Relaxed surfaces of Zr8N5 (P-4m2)

Miller indices refer to the conventional cell with roughly a = 4.6 Å, c = 9.3 Å. A slab's termination, or an adsorbate's site, needn't be the most stable one. Unless it was free, the lattice is the bulk crystal's, which may come from another functional.

A (001) slab (5 N and 8 Zr atoms), relaxed in RPBE with the first 7 atoms held:
13
Lattice="4.5988 0 0 0 4.5988 0 0 0 22.2593" pbc="T T F"
N 0 0 6.272
N 2.299 2.299 6.304
Zr 2.299 0 6.394
Zr 0 2.299 6.534
Zr 0 0 8.651
N 0 2.299 8.707
Zr 2.299 2.299 8.787
Zr 0 2.299 10.981
N 2.299 2.299 11.058
Zr 2.299 0 11.191
Zr 2.299 2.299 13.26
Zr 0 0 13.401
N 2.299 0 13.581

A (001) slab (5 N and 8 Zr atoms), relaxed in RPBE with the first 6 atoms held:
13
Lattice="4.5988 0 0 0 4.5988 0 0 0 22.2593" pbc="T T F"
N 2.299 0 6.165
Zr 0 0 6.342
Zr 2.299 2.299 6.487
Zr 2.299 0 8.543
N 2.299 2.299 8.679
Zr 0 2.299 8.816
Zr 2.299 2.299 10.96
Zr 0 0 11.108
N 0 2.299 11.082
Zr 0 2.299 13.238
Zr 2.299 0 13.368
N 0 0 13.491
N 2.299 2.299 13.457

A (001) slab with CO added as an adsorbate (1 C, 10 N, 1 O and 16 Zr atoms), relaxed in RPBE with the first 14 atoms held:
28
Lattice="4.5988 4.5988 0 -4.5988 4.5988 0 0 0 22.2593" pbc="T T F"
N 0 0 6.272
N -2.299 2.299 6.304
N 2.299 2.299 6.304
N 0 4.599 6.272
Zr -2.299 4.599 6.394
Zr 2.299 4.599 6.394
Zr 0 2.299 6.534
Zr 0 6.898 6.534
Zr 0 0 8.651
N 0 2.299 8.707
Zr 0 4.599 8.651
N 0 6.898 8.707
Zr -2.299 2.299 8.787
Zr 2.299 2.299 8.787
Zr -0.009 6.852 10.933
Zr -0.001 2.348 11.016
Zr 2.345 4.596 11.147
N -2.294 6.902 11.071
N 2.286 6.881 11.115
Zr -2.347 4.588 11.158
Zr -2.235 2.297 13.32
Zr -2.296 6.869 13.254
Zr 0.023 0.023 13.391
Zr 0.009 4.515 13.522
N -2.341 4.643 13.462
N 2.282 4.626 13.496
C 0.059 2.228 13.593
O -0.613 2.875 14.731
